Relaxed crystal structures

CdZnSiTe4 (I-4), relaxed in r2SCAN:
{"group": "I-4", "cell": {"a": 6.105, "c": 11.835}, "sites": [["Cd", "2a", 0, 0, 0], ["Si", "2b", 0, 0, 0.5], ["Zn", "2c", 0, 0.5, 0.25], ["Te", "8g", 0.2876, 0.2585, 0.1355]]}
